Relaxed structures from a DFT study of the aqueous equilibrium [NbO(OH)3(H2O)2] + HSO4⁻ + H⁺ ⇌ [Nb(SO4)(OH)3(H2O)2] + H2O; ligand, in any protonation state: sulfate

They can include metastable forms and fragments. Learned potentials proposed many of the starting structures.

A dissolved species (7 H, 1 Nb, 9 O and 1 S atoms, singlet), relaxed in B3LYP-D4 in a continuum of water:
18
pbc="F F F"
Nb 1.14 -0.12 0.021
O -0.141 1.184 -0.848
S -1.575 1.775 -0.635
O -1.764 2.798 -1.643
O -2.505 0.645 -0.769
O -1.558 2.311 0.742
O -0.855 -1.362 -0.034
O 1.689 -1.453 1.273
O 2.65 0.619 -0.347
O 0.489 1.016 1.733
O 1.26 -1.303 -1.774
H -1.092 -1.928 0.717
H -1.651 -0.823 -0.266
H 1.067 -1.978 1.806
H -0.321 1.589 1.571
H 0.393 0.571 2.591
H 2.103 -1.475 -2.228
H 0.67 -2.065 -1.911

A dissolved species (5 H, 1 Nb, 8 O and 1 S atoms, singlet), relaxed in B3LYP-D4 in a continuum of water:
15
pbc="F F F"
Nb -0.035 -0.491 -0.712
O 0.515 -0.538 1.354
S -0.785 0.038 1.951
O -1.497 0.259 0.587
O -1.484 -0.952 2.732
O -0.546 1.298 2.61
O 0.757 1.655 -0.49
O 1.767 -0.835 -1.08
O -0.746 -2.219 -0.808
O -0.826 0.258 -2.233
H -0.982 1.155 -2.572
H 0.13 2.378 -0.323
H 1.517 1.809 0.095
H 2.602 -0.742 -0.593
H -0.385 -3.074 -0.518

A dissolved species (9 H, 1 Nb, 10 O and 1 S atoms, singlet), relaxed in B3LYP-D4 in a continuum of water:
21
pbc="F F F"
Nb -0.11 -0.823 0.308
O -1.429 0.719 0.063
S -1.485 2.228 -0.325
O -1.694 2.304 -1.765
O -0.156 2.768 0.068
O -2.568 2.807 0.457
O 0.569 0.814 1.701
O 1.152 0.554 -1.145
O 0.71 -2.206 -0.805
O -0.833 -1.702 1.598
O 1.941 -1.289 1.2
O -1.7 -1.43 -1.16
H 1.13 1.511 -0.949
H 0.421 1.702 1.272
H 0.623 -2.123 -1.768
H 1.501 0.795 1.973
H 1.964 -1.511 2.147
H 2.077 0.321 -1.321
H 2.309 -2.056 0.727
H -1.864 -2.383 -1.265
H -2.56 -1 -1.013

A dissolved species (7 H, 1 Nb, 9 O and 1 S atoms, singlet), relaxed in B3LYP-D4 in a continuum of water:
18
pbc="F F F"
Nb 0.647 0.847 -0.188
O -1.006 1.022 0.893
S -2.182 0.125 1.448
O -3.064 1.018 2.171
O -1.515 -0.868 2.305
O -2.801 -0.49 0.269
O 0.951 -0.859 1.249
O 0.156 1.826 -1.746
O 1.733 1.91 0.61
O -0.571 -0.889 -1.262
O 2.241 -0.253 -1.152
H 2.069 -0.779 -1.953
H 0.125 -1.069 1.76
H -1.487 -0.916 -0.892
H 0.534 2.694 -1.964
H 3.109 0.174 -1.257
H -0.231 -1.795 -1.191
H 1.294 -1.698 0.899

A dissolved species (7 H, 1 Nb, 9 O and 1 S atoms, singlet), relaxed in B3LYP-D4 in a continuum of water:
18
pbc="F F F"
Nb -0.424 -0.294 0.551
O -0.237 -1.186 -1.433
S 1.245 -1.572 -1.395
O 2.004 -0.774 -2.336
O 1.518 -1.105 0.044
O 1.425 -3 -1.525
O -1.215 1.219 1.488
O 1.029 0.08 2.194
O 0.585 1.538 -0.614
O -1.129 -1.651 1.326
O -2.231 0.137 -0.674
H -1.896 1.038 2.155
H 0.968 0.961 2.6
H 1.969 -0.098 2.014
H 1.131 1.401 -1.407
H 0.029 2.311 -0.802
H -2.602 1.028 -0.558
H -2.168 -0.033 -1.63

A dissolved species (7 H, 1 Nb, 9 O and 1 S atoms, singlet), relaxed in B3LYP-D4 in a continuum of water:
18
pbc="F F F"
Nb -0.492 -0.37 0.58
O -0.332 -1.161 -1.427
S 1.147 -1.582 -1.436
O 1.901 -0.733 -2.337
O 1.446 -1.221 0.021
O 1.289 -2.999 -1.675
O -1.356 1.023 1.629
O 1.061 0.122 2.09
O 0.42 1.489 -0.639
O -1.086 -1.748 1.411
O -2.361 -0.017 -0.564
H -1.261 1.951 1.359
H 0.949 0.97 2.553
H 1.993 0.05 1.82
H 0.81 2.212 -0.122
H 1.042 1.323 -1.369
H -2.845 0.801 -0.36
H -2.324 -0.107 -1.532

A dissolved species (7 H, 1 Nb, 9 O and 1 S atoms, singlet), relaxed in B3LYP-D4 in a continuum of water:
18
pbc="F F F"
Nb -0.581 -0.03 0.599
O 1.525 0.049 1.089
S 1.981 -1.313 0.541
O 0.604 -1.785 0.065
O 2.876 -1.128 -0.583
O 2.496 -2.158 1.594
O -2.093 1.071 0.059
O -1.202 -0.641 2.077
O 0.376 0.759 -1.456
O -1.739 -1.411 -0.697
O -0.031 1.958 1.424
H -2.027 1.614 -0.744
H -0.186 0.714 -2.247
H 1.253 0.45 -1.739
H -2.401 -0.997 -1.276
H -1.248 -2.066 -1.222
H -0.517 2.721 1.068
H 0.913 2.192 1.448

A dissolved species (7 H, 1 Nb, 9 O and 1 S atoms, singlet), relaxed in B3LYP-D4 in a continuum of water:
18
pbc="F F F"
Nb -0.132 0.318 -1.077
O 0.423 1.242 0.606
S 0.635 0.978 2.143
O -0.672 0.515 2.636
O 1.059 2.237 2.718
O 1.656 -0.078 2.216
O -1.575 -0.539 0.381
O -1.378 1.615 -1.6
O 1.22 -1.227 -0.16
O 1.342 0.872 -2.097
O -0.718 -1.146 -2.106
H -1.743 -1.496 0.378
H -1.432 -0.261 1.327
H -2.298 1.585 -1.909
H 0.93 -2.154 -0.166
H 1.525 -1.015 0.761
H 2.26 0.564 -2.17
H -1.102 -2.009 -1.882

A dissolved species (5 H, 1 Nb, 8 O and 1 S atoms, singlet), relaxed in B3LYP-D4 in a continuum of water:
15
pbc="F F F"
Nb 0.588 0.576 -0.06
O 1.213 -1.075 -1.165
S -0.118 -1.47 -1.873
O -0.981 -0.372 -1.243
O -0.535 -2.786 -1.451
O 0.005 -1.292 -3.301
O 1.086 1.884 -1.051
O -0.98 1.788 0.751
O 1.974 0.444 1.236
O -0.425 -0.863 1.498
H -1.727 1.417 1.254
H -1.286 2.59 0.293
H 2.761 1.015 1.216
H -1.37 -1.082 1.454
H -0.206 -0.774 2.44

A dissolved species (7 H, 1 Nb, 9 O and 1 S atoms, singlet), relaxed in B3LYP-D4 in a continuum of water:
18
pbc="F F F"
Nb -0.966 0.588 0.314
O 0.116 -0.55 1.683
S 1.578 -0.947 1.802
O 2.35 0.401 1.576
O 1.913 -1.866 0.732
O 1.882 -1.378 3.135
O -1.549 1.798 1.395
O -1.621 1.442 -1.584
O -0.123 -1.237 -1.14
O -2.508 -0.552 0.159
O 0.796 1.36 -0.246
H 1.889 0.918 0.82
H -2.279 0.97 -2.123
H -0.973 1.841 -2.19
H 0.152 -0.945 -2.024
H 0.672 -1.651 -0.747
H -2.518 -1.298 -0.464
H 1.189 1.105 -1.097

A dissolved species (7 H, 1 Nb, 9 O and 1 S atoms, singlet), relaxed in B3LYP-D4 in a continuum of water:
18
pbc="F F F"
Nb 0.887 0.854 -0.191
O -0.498 -0.189 1.109
S -1.939 -0.481 1.311
O -2.611 -0.716 0.043
O -2.446 0.924 1.874
O -2.154 -1.478 2.323
O 1.596 -1.444 -0.382
O 2.184 0.899 1.23
O -0.578 -0.033 -1.621
O 0.162 2.411 -0.026
O 1.957 1.168 -1.764
H -1.464 -0.287 -1.271
H -3.4 0.898 2.089
H 1.236 -1.941 -1.134
H 2.552 -1.613 -0.389
H 2.776 0.152 1.415
H -0.715 0.444 -2.457
H 2.454 0.433 -2.159

A dissolved species with 12 outer waters (31 H, 1 Nb, 21 O and 1 S atoms, singlet), relaxed in B3LYP-D4 in a continuum of water:
54
pbc="F F F"
Nb 0.337 -0.277 0.987
O 0.703 -1.457 -0.811
S 2.097 -1.99 -0.522
O 3.045 -1.565 -1.548
O 2.347 -1.249 0.777
O 2.061 -3.43 -0.347
O -0.732 1.188 1.759
O 1.763 0.691 2.241
O 1.04 1.242 -0.651
O -0.238 -1.586 1.956
O -1.504 -0.311 -0.249
H -1.636 0.965 2.111
H 1.477 1.463 2.8
H 2.744 0.798 2
H 0.676 1.013 -1.54
H 0.723 2.152 -0.462
H -1.788 0.577 -0.608
H -1.505 -0.923 -1.044
O 4.274 1.016 1.665
H 4.577 1.901 1.919
H 4.387 0.97 0.679
O -0.298 0.657 -3.064
H -0.654 -0.248 -2.956
H -1.008 1.235 -2.711
O 0.603 2.631 3.669
H 0.792 3.532 3.362
H -0.117 2.307 3.081
O -3.701 -1.446 1.031
H -4.497 -1.392 0.48
H -2.985 -1.027 0.501
O 4.524 0.781 -1.033
H 4.014 -0.03 -1.243
H 4.038 1.493 -1.479
O -0.767 -4.179 -1.225
H -1.226 -4.048 -0.358
H 0.176 -4.059 -1.011
O -1.954 -3.676 1.218
H -2.726 -3.083 1.106
H -1.273 -3.064 1.569
O -2.145 2.001 -1.439
H -1.681 2.696 -0.916
H -3.068 2.284 -1.521
O 2.371 0.071 -3.845
H 2.6 -0.498 -3.087
H 1.47 0.384 -3.635
O -1.59 -1.857 -2.416
H -2.487 -2.011 -2.749
H -1.274 -2.731 -2.063
O -3.138 0.576 2.841
H -3.499 -0.139 2.266
H -3.771 1.306 2.765
O -0.493 3.379 0.203
H -0.431 4.25 0.622
H -0.649 2.718 0.924

A dissolved species with 12 outer waters (31 H, 1 Nb, 21 O and 1 S atoms, singlet), relaxed in B3LYP-D4 in a continuum of water:
54
pbc="F F F"
Nb -0.613 -0.254 0.726
O -0.181 -1.189 -1.18
S 1.25 -1.669 -0.935
O 2.169 -0.987 -1.843
O 1.397 -1.135 0.481
O 1.347 -3.109 -0.989
O -1.799 1.11 1.562
O 0.601 0.285 2.379
O 0.403 1.551 -0.278
O -1.317 -1.668 1.459
O -2.218 0.138 -0.715
H -1.957 1.017 2.515
H 0.213 0.596 3.253
H 1.537 0.626 2.239
H 0.567 1.571 -1.255
H 0.008 2.42 -0.02
H -2.798 0.858 -0.422
H -2.022 0.265 -1.698
O 4.154 -1.337 2.847
H 3.822 -0.456 2.563
H 4.985 -1.15 3.308
O 0.903 1.352 -2.942
H 1.387 0.514 -2.805
H -0.014 1.087 -3.189
O -0.539 0.797 4.675
H -1.03 1.631 4.745
H -1.227 0.09 4.575
O -1.044 3.594 0.754
H -0.593 4.079 1.463
H -1.427 2.793 1.189
O -1.303 -2.014 -4.228
H -1.516 -2.725 -3.569
H -1.812 -2.238 -5.021
O 3.064 1.075 1.955
H 3.298 1.152 0.986
H 3.349 1.903 2.37
O -1.782 -3.976 -2.405
H -2.316 -4.701 -2.76
H -2.238 -3.706 -1.569
O -1.677 0.445 -3.265
H -2.348 0.91 -3.788
H -1.595 -0.469 -3.663
O 3.741 1.132 -0.648
H 3.247 0.398 -1.062
H 3.431 1.935 -1.128
O -3.039 -3.269 -0.067
H -2.44 -2.73 0.495
H -3.778 -2.676 -0.27
O 2.76 3.287 -2.142
H 2.026 2.757 -2.521
H 2.323 3.941 -1.575
O -2.22 -1.288 4.126
H -3.167 -1.081 4.093
H -1.971 -1.478 3.196

A dissolved species with 12 outer waters (31 H, 1 Nb, 21 O and 1 S atoms, singlet), relaxed in B3LYP-D4 in a continuum of water:
54
pbc="F F F"
Nb 0.899 1.291 -1.335
O 1.445 2.487 0.255
S 1.811 2.422 1.753
O 0.64 1.827 2.44
O 2.084 3.777 2.192
O 2.982 1.529 1.853
O -0.408 0.521 0.243
O -0.479 2.479 -1.794
O 2.338 -0.044 -0.273
O 2.238 1.817 -2.498
O 0.377 -0.307 -2.206
H -1.273 0.018 0.166
H -0.342 0.921 1.131
H -1.27 2.715 -1.221
H 1.933 -0.882 0.101
H 2.791 0.393 0.488
H 3.015 1.355 -2.974
H -0.102 -1.106 -1.822
O -1.468 -4.535 -2.616
H -1.923 -4.3 -3.44
H -2.07 -5.155 -2.174
O -4.321 1.006 -0.944
H -4.348 0.933 -1.91
H -3.74 1.783 -0.759
O 1.129 -2.162 0.778
H 1.642 -2.974 0.912
H 0.422 -2.383 0.119
O -2.662 -0.825 0.194
H -2.786 -0.764 1.171
H -3.329 -0.223 -0.223
O 2.389 -1.647 -3.628
H 2.683 -2.371 -3.054
H 1.67 -1.201 -3.124
O -0.818 -2.365 -1.088
H -1.098 -3.141 -1.632
H -1.621 -1.98 -0.67
O 0.223 -0.892 3.124
H 0.445 0.047 2.957
H 0.486 -1.357 2.298
O 3.131 -0.627 3.71
H 3.125 0.139 3.101
H 2.198 -0.909 3.719
O -2.141 2.398 2.387
H -2.362 1.459 2.578
H -1.171 2.43 2.509
O -2.479 -0.37 2.88
H -2.995 -0.723 3.62
H -1.541 -0.645 3.043
O 4.065 0.483 -3.724
H 3.571 -0.379 -3.709
H 4.853 0.342 -3.178
O -2.559 2.996 -0.222
H -2.882 3.91 -0.245
H -2.396 2.789 0.741

A dissolved species with 12 outer waters (31 H, 1 Nb, 21 O and 1 S atoms, singlet), relaxed in B3LYP-D4 in a continuum of water:
54
pbc="F F F"
Nb 0.048 1.775 0.036
O 0.772 2.594 1.725
S 1.19 2.201 3.183
O -0.047 1.704 3.82
O 1.707 3.402 3.805
O 2.185 1.132 3.034
O -1.441 1.085 1.563
O -1.148 3.07 -0.576
O 1.161 0.028 0.765
O 1.544 2.163 -1.005
O -0.795 0.391 -1.05
H -1.832 0.181 1.416
H -1.149 1.163 2.5
H -1.907 2.86 -1.193
H 0.773 -0.895 0.896
H 1.705 0.225 1.564
H 2.309 1.534 -1.28
H -1.558 0.733 -1.583
O -2.238 -1.295 0.683
H -1.895 -0.932 -0.158
H -3.172 -1.575 0.52
O -1.62 2.464 -4.673
H -1.842 1.871 -5.407
H -0.686 2.235 -4.427
O 0.93 -0.841 -2.794
H 0.442 -1.37 -3.444
H 0.251 -0.48 -2.171
O -0.098 -0.729 5.17
H -0.073 0.125 4.682
H -1.029 -0.85 5.411
O 3.293 0.504 -1.872
H 2.647 -0.045 -2.359
H 3.656 -0.109 -1.183
O 4.071 -1.389 -0.052
H 4.899 -1.838 -0.275
H 3.351 -2 -0.359
O -4.832 -2.103 0.342
H -5.412 -1.411 -0.015
H -4.919 -2.839 -0.284
O 1.95 -2.834 -1
H 1.305 -2.776 -0.261
H 1.623 -2.181 -1.656
O 0.916 1.856 -3.869
H 0.954 0.897 -3.677
H 1.057 2.254 -2.989
O 0.887 -2.821 3.713
H 0.511 -2.081 4.254
H 0.53 -3.631 4.106
O -2.733 1.882 -2.309
H -2.437 2.09 -3.238
H -3.697 1.786 -2.327
O 0.221 -2.378 1.137
H -0.746 -2.21 1.072
H 0.418 -2.591 2.088

A dissolved species (7 H, 1 Nb, 9 O and 1 S atoms, singlet), relaxed in B3LYP-D4 in a continuum of water:
18
pbc="F F F"
Nb -0.199 -0.297 -0.673
O -1.322 1.29 0.316
S -0.271 2.404 0.277
O -0.737 3.549 -0.471
O 0.204 2.701 1.614
O 0.795 1.623 -0.505
O 0.184 -2.203 -0.56
O 1.88 -0.423 -1.455
O -0.898 -0.13 -2.229
O 0.802 -0.409 1.507
O -2.048 -1.108 0.255
H -0.107 -2.774 -1.289
H 2.48 0.318 -1.262
H 2.348 -1.245 -1.23
H 0.828 0.379 2.076
H 0.532 -1.144 2.08
H -1.956 -1.989 0.656
H -2.515 -0.541 0.893

A dissolved species (9 H, 1 Nb, 10 O and 1 S atoms, singlet), relaxed in B3LYP-D4 in a continuum of water:
21
pbc="F F F"
Nb 0.463 -0.123 0.385
O -0.795 1.087 -0.678
S -2.316 1.421 -0.534
O -2.469 2.006 0.808
O -3.013 0.129 -0.665
O -2.634 2.352 -1.604
O 2.271 0.326 0.904
O 1.512 0.132 -1.711
O 0.185 1.845 1.53
O -0.334 -0.838 1.727
O 1.525 -2.107 0.062
O -0.83 -1.48 -0.94
H 2.553 0.193 1.823
H 0.964 -0.021 -2.497
H 2.342 -0.348 -1.867
H 0.449 1.79 2.463
H -0.775 2.079 1.522
H 2.45 -2.075 0.36
H 1.124 -2.875 0.503
H -1.742 -1.093 -0.943
H -0.933 -2.401 -0.649

A dissolved species (5 H, 1 Nb, 8 O and 1 S atoms, singlet), relaxed in B3LYP-D4 in a continuum of water:
15
pbc="F F F"
Nb 0.862 0.002 -0.09
O -2.766 0.288 1.014
S -1.44 0.05 1.528
O -0.459 1.157 1.052
O -0.746 -1.104 0.778
O -1.349 -0.127 2.957
O 2.11 -0.253 1.28
O -0.754 0.361 -1.686
O 1.622 1.49 -0.934
O 1.187 -1.514 -1.137
H 2.393 -1.066 1.734
H -1.256 1.194 -1.673
H 0.673 -2.297 -1.395
H -1.398 -0.345 -1.861
H 1.32 2.163 -1.566

A dissolved species (7 H, 1 Nb, 9 O and 1 S atoms, singlet), relaxed in B3LYP-D4 in a continuum of water:
18
pbc="F F F"
Nb 0.491 0.554 -0.855
O 0.743 -1.24 -0.007
S 0.175 -2.147 1.146
O 0.951 -3.368 1.125
O 0.352 -1.359 2.377
O -1.245 -2.342 0.819
O -1.648 -0.058 -0.516
O 0.355 1.061 1.301
O 2.308 1.003 -0.897
O -0.279 2.261 -1.039
O 0.293 -0.1 -2.605
H 0.335 0.28 1.92
H -2.257 0.587 -0.121
H -0.856 2.802 -0.476
H -1.762 -0.915 -0.027
H -0.447 -0.517 -3.075
H 2.81 1.803 -0.669
H -0.317 1.695 1.599

A dissolved species (7 H, 1 Nb, 9 O and 1 S atoms, singlet), relaxed in B3LYP-D4 in a continuum of water:
18
pbc="F F F"
Nb -0.02 0.764 0.858
O 0.692 1.189 -0.948
S 0.873 0.495 -2.353
O -0.483 0.062 -2.731
O 1.767 -0.645 -2.118
O 1.428 1.5 -3.236
O -0.868 2.194 1.294
O 1.585 0.951 1.873
O -1 -0.408 2.395
O 0.788 -1.394 0.326
O -1.679 -0.101 -0.359
H 2.296 0.289 1.82
H -1.933 -0.228 2.605
H -0.874 -1.373 2.437
H 0.157 -2.13 0.281
H 1.262 -1.386 -0.541
H -2.542 0.338 -0.272
H -1.451 -0.115 -1.33

A dissolved species (7 H, 1 Nb, 9 O and 1 S atoms, singlet), relaxed in B3LYP-D4 in a continuum of water:
18
pbc="F F F"
Nb 0.966 0.471 -0.076
O -0.058 -0.99 -1.053
S -1.186 -2.04 -0.789
O -2.401 -1.268 -0.49
O -0.721 -2.805 0.386
O -1.301 -2.851 -1.985
O -1.264 1.005 0.432
O 1.262 1.644 1.408
O 1.023 -1.126 1.375
O 0.4 1.935 -1.541
O 2.522 0.326 -0.788
H -0.405 2.472 -1.438
H 0.954 -0.9 2.318
H -1.486 1.332 1.317
H 2.157 1.966 1.61
H 1.045 2.432 -2.073
H -1.906 0.287 0.206
H 0.4 -1.891 1.18

A dissolved species (7 H, 1 Nb, 9 O and 1 S atoms, singlet), relaxed in B3LYP-D4 in a continuum of water:
18
pbc="F F F"
Nb 0.831 0.689 0.091
O 0.342 -0.894 -1.088
S -0.527 -2.193 -1.048
O -0.07 -2.914 0.158
O -0.267 -2.917 -2.278
O -1.922 -1.746 -0.919
O -1.514 0.646 0.28
O 0.622 1.792 1.642
O 1.042 -0.949 1.481
O 0.13 2.074 -1.393
O 2.462 0.958 -0.372
H -0.792 2.386 -1.392
H 0.66 -1.822 1.162
H -1.922 0.828 1.141
H 1.372 2.296 1.998
H 0.695 2.758 -1.791
H -1.923 -0.18 -0.077
H 0.779 -0.813 2.406

A dissolved species (7 H, 1 Nb, 9 O and 1 S atoms, singlet), relaxed in B3LYP-D4 in a continuum of water:
18
pbc="F F F"
Nb -0.981 -0.443 -0.929
O 2.451 0.732 0.426
S 1.456 1.841 -0.092
O 0.501 1.108 -0.99
O 2.264 2.774 -0.822
O 0.728 2.369 1.052
O 0.602 -1.134 0.899
O -1.552 0.905 0.77
O 0.201 -1.633 -1.872
O -2.196 -1.682 -0.093
O -1.997 0.199 -2.16
H 1.92 -0.058 0.742
H 0.926 -2.043 0.777
H 0.231 -1.105 1.798
H -1.958 0.49 1.549
H -0.878 1.548 1.096
H 0.198 -1.684 -2.842
H -1.916 -2.183 0.691

A dissolved species (7 H, 1 Nb, 9 O and 1 S atoms, singlet), relaxed in B3LYP-D4 in a continuum of water:
18
pbc="F F F"
Nb -0.414 1.226 -0.433
O 0.138 -2.627 -0.347
S -1.113 -2.05 0.427
O -1.356 -0.707 -0.192
O -2.183 -2.968 0.163
O -0.741 -1.878 1.824
O 1.544 -0.359 -0.452
O -0.121 0.764 1.74
O 0.953 2.541 -0.114
O -0.192 0.909 -2.317
O -1.871 2.131 -0.327
H 0.838 -1.912 -0.416
H 2.071 -0.271 -1.265
H 2.171 -0.24 0.283
H 0.714 1.058 2.14
H -0.282 -0.162 2.043
H 0.737 3.434 0.198
H -0.893 1.112 -2.956

A dissolved species with 12 outer waters (31 H, 1 Nb, 21 O and 1 S atoms, singlet), relaxed in B3LYP-D4 in a continuum of water:
54
pbc="F F F"
Nb -0.975 0.291 -0.621
O -2.562 1.642 0.058
S -1.848 2.977 -0.108
O -2.527 3.84 -1.047
O -1.631 3.602 1.198
O -0.538 2.443 -0.67
O -0.176 -1.539 -0.44
O 1.098 0.617 -1.038
O -1.559 0.154 -2.245
O -0.435 0.558 1.597
O -2.689 -0.848 0.16
H -0.796 -2.289 -0.576
H 1.653 1.314 -0.567
H 1.652 -0.125 -1.387
H -1.094 0.196 2.23
H 0.481 0.372 1.941
H -2.706 -1.806 -0.087
H -2.825 -0.749 1.141
O -3.262 2.385 3.213
H -2.978 2.687 4.089
H -2.669 2.844 2.582
O 2.431 2.515 0.166
H 3.345 2.36 0.45
H 1.934 2.827 0.971
O 0.725 -2.967 -4.219
H 0.968 -2.53 -5.049
H 1.263 -2.516 -3.523
O 2.044 0.027 2.448
H 2.054 -0.895 2.092
H 2.625 0.533 1.859
O -1.89 -2.379 -3.488
H -0.973 -2.605 -3.775
H -1.822 -1.454 -3.172
O -2.286 -3.241 -0.966
H -2.209 -3.084 -1.946
H -2.481 -4.179 -0.83
O -2.752 -0.246 2.774
H -3.026 0.681 3.002
H -2.975 -0.803 3.534
O 1.957 -1.72 -2.085
H 1.156 -1.866 -1.524
H 2.678 -2.197 -1.61
O 1.982 4.448 -1.814
H 2.204 3.791 -1.117
H 2.811 4.922 -1.977
O 1.692 -2.429 1.316
H 0.958 -2.13 0.716
H 1.304 -3.099 1.898
O 0.977 3.392 2.278
H 0.058 3.444 1.939
H 0.955 2.665 2.92
O 3.758 -2.987 -0.412
H 3.066 -2.906 0.288
H 3.854 -3.939 -0.566

A dissolved species with 12 outer waters (31 H, 1 Nb, 21 O and 1 S atoms, singlet), relaxed in B3LYP-D4 in a continuum of water:
54
pbc="F F F"
Nb 0.201 0.276 0.973
O -1.08 1.738 1.955
S -0.092 2.9 2.099
O -0.491 4.032 1.29
O 0.13 3.212 3.497
O 1.122 2.187 1.499
O 0.5 -1.641 0.812
O 2.302 0.222 0.532
O -0.273 0.711 -0.647
O 0.728 -0.185 3.182
O -1.758 -0.603 1.468
H 0.834 -2.006 -0.048
H 2.694 0.98 -0.011
H 2.75 -0.619 0.223
H 0.512 0.414 3.912
H 0.646 -1.117 3.54
H -1.923 -1.454 1.033
H -2.609 -0.056 1.403
O -3.663 3.12 0.093
H -4.47 3.444 -0.335
H -3.019 2.977 -0.642
O -3.982 0.743 1.349
H -4.666 0.25 0.87
H -3.896 1.61 0.869
O 0.267 3.843 -3.212
H -0.061 4.16 -4.067
H -0.521 3.452 -2.765
O 3.59 -1.905 -0.382
H 2.85 -2.382 -0.827
H 3.886 -2.497 0.327
O 1.291 -2.792 -1.525
H 0.681 -3.561 -1.424
H 0.902 -2.154 -2.165
O 3.289 2.11 -0.982
H 4.241 1.991 -1.119
H 2.873 1.968 -1.877
O -1.817 2.569 -1.887
H -2.314 2.103 -2.577
H -1.274 1.868 -1.449
O 0.457 -0.57 -2.963
H 0.086 -0.128 -2.164
H -0.278 -0.622 -3.592
O -0.6 -3.84 1.818
H -1.554 -3.699 1.925
H -0.25 -2.982 1.45
O 2.066 1.748 -3.36
H 1.407 2.484 -3.366
H 1.532 0.927 -3.31
O 0.553 -2.679 4.108
H -0.025 -2.745 4.885
H 0.11 -3.215 3.411
O -0.276 -4.926 -0.78
H -1.15 -5.022 -1.188
H -0.457 -4.639 0.145

A dissolved species with 12 outer waters (31 H, 1 Nb, 21 O and 1 S atoms, singlet), relaxed in B3LYP-D4 in a continuum of water:
54
pbc="F F F"
Nb 0.564 -0.429 -1.709
O 0.736 -2.428 -1.947
S 0.493 -3.774 -1.196
O 0.793 -4.837 -2.132
O 1.362 -3.747 -0.016
O -0.937 -3.749 -0.797
O -1.493 -1.102 -1.164
O 1.003 -1.082 0.415
O 2.314 0.149 -1.788
O -0.091 1.192 -0.909
O 0.032 -0.158 -3.479
H 1.271 -2.028 0.483
H -2.069 -0.499 -0.631
H -1.016 1.291 -0.553
H -1.588 -2.032 -0.863
H 0.242 0.644 -4.062
H 2.772 1.024 -1.508
H 0.313 -0.948 1.137
O 2.879 0.345 2.033
H 2.46 -0.284 1.413
H 2.438 1.193 1.781
O 0.654 1.995 -4.81
H -0.078 2.356 -5.335
H 0.743 2.599 -4.031
O -0.282 3.134 3.14
H -0.681 4.014 3.062
H -1.031 2.501 3.019
O 1.451 2.502 1.108
H 0.885 2.047 0.45
H 0.838 2.782 1.831
O 1.391 -0.535 4.179
H 1.834 -1.308 4.56
H 2.003 -0.208 3.471
O 0.945 3.316 -2.431
H 0.54 4.182 -2.266
H 0.459 2.677 -1.861
O -1.592 -3.435 1.936
H -1.383 -3.582 0.988
H -2.551 -3.558 2.003
O -0.66 -0.923 2.433
H -1.039 -1.835 2.368
H 0.017 -0.921 3.156
O 3.245 2.452 -1.131
H 2.926 2.565 -0.214
H 2.573 2.944 -1.658
O -2.222 1.225 2.681
H -2.941 1.108 3.32
H -1.7 0.375 2.687
O -2.59 1.024 0.029
H -2.601 1.158 1.013
H -3.335 1.522 -0.338
O -2.971 -3.955 -2.755
H -2.259 -3.928 -2.084
H -3.067 -3.031 -3.033

A dissolved species with 12 outer waters (31 H, 1 Nb, 21 O and 1 S atoms, singlet), relaxed in B3LYP-D4 in a continuum of water:
54
pbc="F F F"
Nb 0.318 -0.548 -0.716
O 0.389 -2.556 -0.765
S 0.034 -3.829 0.069
O 0.43 -4.971 -0.728
O 0.763 -3.699 1.335
O -1.431 -3.757 0.278
O -1.69 -1.006 0.292
O 1.088 -1.007 1.311
O 1.962 -0.178 -1.413
O -0.041 1.172 0.053
O -0.74 -0.408 -2.287
H 1.115 -1.973 1.514
H -1.953 -0.44 1.054
H -0.723 1.322 0.763
H -1.875 -1.946 0.494
H -1.522 0.228 -2.409
H 2.495 0.708 -1.708
H 0.736 -0.562 2.135
O -2.616 1.335 -2.734
H -2.016 2.023 -3.131
H -2.96 1.731 -1.918
O -2.449 -3.616 2.893
H -2.093 -3.703 1.983
H -3.257 -3.089 2.792
O 2.12 2.16 1.693
H 1.784 3.023 1.981
H 1.421 1.808 1.104
O -1.815 1.039 2.048
H -1.207 0.764 2.78
H -2.477 1.638 2.422
O 0.766 3.32 -1.524
H 0.81 4.148 -1.023
H 0.417 2.644 -0.9
O -2.469 -2.809 -2.374
H -2.275 -3.206 -1.506
H -1.895 -2.02 -2.4
O -0.736 2.957 -3.833
H -0.21 2.205 -4.191
H -0.234 3.215 -3.027
O 0.087 -0.055 3.576
H -0.197 -0.899 4.027
H 0.695 0.396 4.181
O 3.085 1.929 -2.041
H 3.673 2.131 -1.263
H 2.32 2.546 -1.935
O 4.445 2.345 0.251
H 3.636 2.327 0.823
H 4.82 3.231 0.367
O 0.692 0.629 -4.482
H 1.611 0.767 -4.204
H 0.273 0.163 -3.725
O -0.67 -2.409 4.587
H -1.105 -2.382 5.453
H -1.327 -2.834 3.978
